Relaxed structures from a DFT study of the surface groups on Si(100)-(2×1), with one Br on each dimer atom

They can include metastable forms, forms that only their symmetry keeps from distorting, and reference structures, such as a clean host or a free molecule. Many lattices were held, and may come from another functional. Learned potentials proposed many of the starting structures, and made any amorphous part.

A slab (8 Br, 16 H and 56 Si atoms), relaxed in r2SCAN+rVV10 with the first 32 atoms held:
80
Lattice="10.8715 0 0 0 10.8715 0 0 0 21" pbc="T T F"
H 6.24 0.804 4.75
H 7.35 1.914 4.75
H 8.958 3.522 4.75
H 10.067 4.632 4.75
H 0.804 6.24 4.75
H 1.914 7.35 4.75
H 3.522 8.958 4.75
H 4.632 10.067 4.75
H 0.806 0.806 4.754
H 1.912 1.912 4.754
H 3.524 3.524 4.754
H 4.63 4.63 4.754
H 6.242 6.242 4.754
H 7.348 7.348 4.754
H 8.959 8.959 4.754
H 10.066 10.066 4.754
Si 0 0 5.677
Si 5.436 0 5.677
Si 2.718 2.718 5.677
Si 8.154 2.718 5.677
Si 0 5.436 5.677
Si 5.436 5.436 5.677
Si 2.718 8.154 5.677
Si 8.154 8.154 5.677
Si 4.077 1.359 7.036
Si 9.513 1.359 7.036
Si 1.359 4.077 7.036
Si 6.795 4.077 7.036
Si 4.077 6.795 7.036
Si 9.513 6.795 7.036
Si 1.359 9.513 7.036
Si 6.795 9.513 7.036
Si 8.132 0.022 8.391
Si 5.457 2.696 8.391
Si 10.85 2.74 8.392
Si 8.175 5.414 8.391
Si 2.696 5.458 8.391
Si 0.022 8.132 8.391
Si 5.414 8.175 8.392
Si 2.74 10.85 8.391
Si 1.359 1.359 9.669
Si 4.077 4.077 9.669
Si 6.795 6.795 9.669
Si 9.513 9.513 9.669
Si 6.795 1.359 9.825
Si 9.512 4.077 9.825
Si 1.359 6.795 9.825
Si 4.076 9.513 9.825
Si 0 0 10.989
Si 2.718 2.718 10.989
Si 5.436 5.436 10.989
Si 8.154 8.154 10.989
Si 5.436 0 11.221
Si 8.154 2.718 11.222
Si 0 5.436 11.221
Si 2.718 8.154 11.222
Si 9.579 1.294 12.47
Si 4.011 1.425 12.47
Si 1.425 4.011 12.469
Si 6.729 4.142 12.47
Si 4.143 6.729 12.469
Si 9.447 6.86 12.47
Si 6.861 9.447 12.469
Si 1.293 9.578 12.47
Si 2.213 0.504 13.678
Si 0.505 2.213 13.677
Si 4.93 3.224 13.678
Si 3.223 4.932 13.677
Si 7.649 5.94 13.677
Si 5.941 7.649 13.677
Si 10.366 8.659 13.678
Si 8.658 10.368 13.677
Br 8.142 0.014 15.773
Br 5.443 2.711 15.776
Br 10.864 2.725 15.776
Br 8.161 5.426 15.775
Br 2.706 5.451 15.772
Br 0.007 8.147 15.776
Br 5.429 8.161 15.775
Br 2.725 10.862 15.775

A slab (8 Br, 16 H and 56 Si atoms), relaxed in rev-vdW-DF2 with the first 32 atoms held:
80
Lattice="10.8715 0 0 0 10.8715 0 0 0 21" pbc="T T F"
H 6.24 0.804 4.75
H 7.35 1.914 4.75
H 8.958 3.522 4.75
H 10.067 4.632 4.75
H 0.804 6.24 4.75
H 1.914 7.35 4.75
H 3.522 8.958 4.75
H 4.632 10.067 4.75
H 0.806 0.806 4.754
H 1.912 1.912 4.754
H 3.524 3.524 4.754
H 4.63 4.63 4.754
H 6.242 6.242 4.754
H 7.348 7.348 4.754
H 8.959 8.959 4.754
H 10.066 10.066 4.754
Si 0 0 5.677
Si 5.436 0 5.677
Si 2.718 2.718 5.677
Si 8.154 2.718 5.677
Si 0 5.436 5.677
Si 5.436 5.436 5.677
Si 2.718 8.154 5.677
Si 8.154 8.154 5.677
Si 4.077 1.359 7.036
Si 9.513 1.359 7.036
Si 1.359 4.077 7.036
Si 6.795 4.077 7.036
Si 4.077 6.795 7.036
Si 9.513 6.795 7.036
Si 1.359 9.513 7.036
Si 6.795 9.513 7.036
Si 8.132 0.021 8.403
Si 5.457 2.697 8.403
Si 10.85 2.739 8.403
Si 8.175 5.415 8.403
Si 2.697 5.457 8.403
Si 0.021 8.132 8.403
Si 5.414 8.175 8.403
Si 2.739 10.85 8.403
Si 1.359 1.359 9.694
Si 4.076 4.077 9.694
Si 6.795 6.795 9.694
Si 9.512 9.512 9.694
Si 6.795 1.359 9.844
Si 9.512 4.077 9.844
Si 1.359 6.795 9.844
Si 4.076 9.513 9.844
Si 0 0 11.026
Si 2.718 2.718 11.027
Si 5.436 5.436 11.026
Si 8.154 8.154 11.027
Si 5.436 0 11.248
Si 8.154 2.718 11.249
Si 0 5.436 11.248
Si 2.718 8.154 11.25
Si 9.574 1.297 12.513
Si 4.016 1.421 12.514
Si 1.42 4.015 12.513
Si 6.733 4.139 12.513
Si 4.139 6.733 12.513
Si 9.452 6.857 12.513
Si 6.856 9.451 12.513
Si 1.297 9.575 12.514
Si 2.216 0.503 13.729
Si 0.503 2.215 13.73
Si 4.933 3.221 13.73
Si 3.22 4.934 13.729
Si 7.652 5.939 13.729
Si 5.939 7.651 13.73
Si 10.369 8.657 13.73
Si 8.655 10.369 13.729
Br 8.135 0.011 15.844
Br 5.447 2.71 15.848
Br 10.861 2.729 15.847
Br 2.7 5.447 15.845
Br 8.171 5.425 15.844
Br 0.011 8.145 15.848
Br 5.426 8.166 15.847
Br 2.733 10.861 15.846

A slab (8 Br, 16 H and 56 Si atoms), relaxed in PBEsol with the first 32 atoms held:
80
Lattice="10.8715 0 0 0 10.8715 0 0 0 21" pbc="T T F"
H 6.24 0.804 4.75
H 7.35 1.914 4.75
H 8.958 3.522 4.75
H 10.067 4.632 4.75
H 0.804 6.24 4.75
H 1.914 7.35 4.75
H 3.522 8.958 4.75
H 4.632 10.067 4.75
H 0.806 0.806 4.754
H 1.912 1.912 4.754
H 3.524 3.524 4.754
H 4.63 4.63 4.754
H 6.242 6.242 4.754
H 7.348 7.348 4.754
H 8.959 8.959 4.754
H 10.066 10.066 4.754
Si 0 0 5.677
Si 5.436 0 5.677
Si 2.718 2.718 5.677
Si 8.154 2.718 5.677
Si 0 5.436 5.677
Si 5.436 5.436 5.677
Si 2.718 8.154 5.677
Si 8.154 8.154 5.677
Si 4.077 1.359 7.036
Si 9.513 1.359 7.036
Si 1.359 4.077 7.036
Si 6.795 4.077 7.036
Si 4.077 6.795 7.036
Si 9.513 6.795 7.036
Si 1.359 9.513 7.036
Si 6.795 9.513 7.036
Si 8.131 0.023 8.39
Si 5.458 2.695 8.391
Si 10.849 2.741 8.391
Si 8.176 5.413 8.39
Si 2.695 5.458 8.39
Si 0.023 8.131 8.39
Si 5.413 8.176 8.391
Si 2.741 10.849 8.39
Si 1.359 1.359 9.668
Si 4.077 4.077 9.668
Si 6.795 6.795 9.669
Si 9.512 9.513 9.668
Si 6.795 1.359 9.823
Si 9.512 4.077 9.823
Si 1.359 6.795 9.823
Si 4.076 9.513 9.823
Si 0 0 10.992
Si 2.718 2.718 10.991
Si 5.436 5.436 10.992
Si 8.154 8.154 10.991
Si 5.436 0 11.215
Si 8.154 2.718 11.216
Si 0 5.436 11.215
Si 2.718 8.154 11.216
Si 9.576 1.296 12.466
Si 4.014 1.422 12.466
Si 1.422 4.014 12.465
Si 6.731 4.14 12.466
Si 4.14 6.732 12.466
Si 9.449 6.858 12.466
Si 6.858 9.45 12.466
Si 1.296 9.575 12.467
Si 2.211 0.506 13.671
Si 0.506 2.212 13.671
Si 4.929 3.224 13.671
Si 3.224 4.929 13.67
Si 7.647 5.942 13.671
Si 5.942 7.648 13.671
Si 10.365 8.66 13.671
Si 8.66 10.365 13.67
Br 8.152 0.002 15.775
Br 5.436 2.716 15.776
Br 10.87 2.721 15.775
Br 2.715 5.436 15.774
Br 8.156 5.434 15.775
Br 0.001 8.15 15.775
Br 5.434 8.156 15.776
Br 2.72 10.87 15.776
